Relaxed structures: I-42d SiO2(101) on R-3 ZnPdF6(0001)

2 cells of SiO2(101) on 2 of ZnPdF6(0001), with [010] along [11-20]; the film is strained by −0.4% and −4.1% in the plane and +0.8% along its normal. The learned potential PET-MAD placed the film on the substrate, for up to three pairs of terminations. DFT then relaxed up to 6 Å on each side of the interface, with the rest of the substrate held and the rest of the film rigid, and the same atoms of each slab alone.

The interface (48 F, 40 O, 8 Pd, 20 Si and 8 Zn atoms), relaxed in r2SCAN+rVV10:
124
Lattice="-2.4322 4.2127 0 -7.2965 -4.2127 0 0 0 51.2" pbc="T T F"
F -5.943 -1.473 6.794
F -8.183 -0.099 6.885
F -3.088 -0.063 6.909
F -0.922 1.424 6.932
F -5.514 1.527 6.851
F -3.213 2.837 6.986
Zn -4.808 -2.773 7.7
Pd -7.458 -1.477 7.976
Pd -4.74 2.866 8
F -4.06 -1.403 9.046
F -6.556 -0.012 9.039
F -6.505 -2.804 9.058
F -1.609 -0.018 9.198
F -4.089 1.429 9.19
F -1.613 2.782 9.222
Zn -4.847 0.024 10.335
Zn -2.448 4.198 10.367
F -5.632 -1.446 11.473
F -8.092 0.059 11.473
F -3.228 0.059 11.473
F -5.733 1.388 11.473
F -0.869 1.388 11.473
F -3.2 2.766 11.473
Pd -4.864 -2.808 12.591
Pd -2.432 1.404 12.591
F -6.428 -2.792 13.709
F -4.069 -1.463 13.709
F -6.529 0.042 13.709
F -1.665 0.042 13.709
F -3.995 1.421 13.709
F -1.636 2.75 13.709
Zn -7.296 -1.404 14.866
Zn -2.432 -1.404 14.866
F -8.064 -2.851 16.022
F -5.66 -1.345 16.022
F -8.166 -0.017 16.022
F -3.301 -0.016 16.022
F -5.632 1.362 16.022
F -3.228 2.867 16.022
Pd -4.864 0 17.14
Pd 0 0 17.14
F -6.501 -2.867 18.259
F -4.097 -1.362 18.259
F -6.428 0.017 18.259
F -1.563 0.016 18.259
F -4.069 1.345 18.259
F -1.665 2.851 18.259
Zn -4.851 -2.799 19.422
Zn -2.446 1.4 19.427
F -7.909 -0.259 20.415
F -5.577 1.446 20.469
F -3.308 2.901 20.486
F -3.286 -0.075 20.556
F -1.008 1.402 20.804
F -5.779 -1.819 20.852
Pd -4.829 2.818 21.628
Pd -7.441 -1.418 21.825
F -3.887 1.519 22.675
F -3.937 -1.561 22.789
F -8.984 -0.93 22.757
F -6.491 -0.051 22.754
F -1.812 -0.109 22.875
Zn -4.645 -0.004 23.596
F -7.083 -2.445 23.744
O -5.54 0.849 24.987
Si -7.505 -2.37 25.327
O -1.793 2.03 25.512
O -4.222 -1.045 25.604
O -6.986 -3.77 25.902
O -4.159 3.032 25.907
O -6.827 -1.109 26.01
Si -5.477 2.125 25.972
Si -2.621 3.173 26.314
Si -5.455 -0.362 26.508
O -5.523 1.135 27.276
O -5.09 -1.223 27.892
O -2.468 2.967 27.909
Si -5.322 -0.844 29.426
Si -2.863 3.366 29.423
O -1.973 -0.377 29.528
O -6.869 -0.421 29.585
O -6.851 -3.82 29.959
O -4.419 0.392 29.959
O -4.974 -2.101 30.394
O -2.542 2.112 30.394
Si -7.769 0.545 30.483
Si -2.904 0.545 30.483
O -7.585 0.054 32.007
O -2.721 0.054 32.007
Si -7.917 0.46 33.531
Si -3.053 0.46 33.531
O -7.022 -3.284 33.622
O -4.59 0.929 33.622
O -4.593 -2.517 34.051
O -2.161 1.696 34.051
O -7.581 -0.797 34.485
O -2.716 -0.797 34.485
Si -7.943 -2.364 34.575
Si -5.511 1.849 34.575
O -7.76 -2.855 36.099
O -5.327 1.358 36.099
Si -8.091 -2.449 37.623
Si -5.659 1.763 37.623
O -4.764 -1.98 37.713
O -2.332 2.233 37.713
O -7.2 -1.213 38.142
O -2.335 -1.213 38.142
O -5.323 0.507 38.577
O -0.458 0.507 38.577
Si -5.685 -1.06 38.666
Si -3.252 3.152 38.666
O -5.525 -1.54 40.215
O -3.049 2.689 40.196
Si -5.66 -1.006 41.728
Si -3.457 3.045 41.719
O -2.498 -0.583 41.796
O -7.273 -0.73 41.965
O -7.364 -4.046 42.143
O -4.863 0.261 42.178
Si -8.274 0.426 42.263
O -5.351 -2.348 42.641
O -2.964 1.885 42.688
Si -3.35 0.298 42.944
O -3.288 -0.279 44.363

The strained slab of I-42d SiO2(101) alone (40 O and 20 Si atoms), relaxed in r2SCAN+rVV10:
60
Lattice="-2.4322 4.2127 0 -7.2965 -4.2127 0 0 0 33.6" pbc="T T F"
O -3.881 0.912 6.704
O -5.232 -1.202 7.915
O -2.606 -1.151 7.867
Si -3.923 -0.25 7.882
Si -3.783 2.082 7.876
O -2.416 2.949 7.897
O -8.129 0.622 9.037
O -3.871 0.919 9.062
Si -5.904 -1.995 9.166
O -7.502 -1.837 9.241
Si -8.773 -0.856 9.161
O -2.442 3.125 10.436
O -5.126 -1.393 10.456
Si -5.314 -0.855 11.969
Si -2.865 3.375 11.966
O -6.851 -0.378 12.067
O -1.978 -0.393 12.068
O -6.846 -3.822 12.493
O -4.413 0.391 12.493
O -4.969 -2.102 12.928
O -2.537 2.11 12.928
Si -7.763 0.544 13.017
Si -2.898 0.543 13.017
O -7.58 0.053 14.541
O -2.715 0.053 14.541
Si -7.911 0.458 16.065
Si -3.047 0.458 16.065
O -7.016 -3.285 16.156
O -4.584 0.928 16.156
O -4.588 -2.518 16.585
O -2.155 1.694 16.585
O -7.575 -0.799 17.019
O -2.711 -0.799 17.019
Si -7.937 -2.366 17.109
Si -5.505 1.847 17.109
O -7.754 -2.856 18.633
O -5.322 1.356 18.633
Si -8.085 -2.451 20.156
O -4.758 -1.981 20.247
Si -5.653 1.762 20.156
O -2.326 2.231 20.247
O -7.194 -1.215 20.676
O -2.33 -1.215 20.676
O -5.317 0.505 21.111
O -0.453 0.505 21.111
Si -5.679 -1.062 21.2
Si -3.247 3.151 21.2
O -5.519 -1.541 22.749
O -3.043 2.687 22.73
Si -5.654 -1.008 24.262
O -2.493 -0.585 24.329
Si -3.451 3.044 24.253
O -7.267 -0.731 24.499
O -7.359 -4.048 24.677
O -4.857 0.26 24.711
Si -8.268 0.425 24.797
O -5.346 -2.349 25.175
O -2.958 1.883 25.222
Si -3.344 0.296 25.477
O -3.283 -0.281 26.897
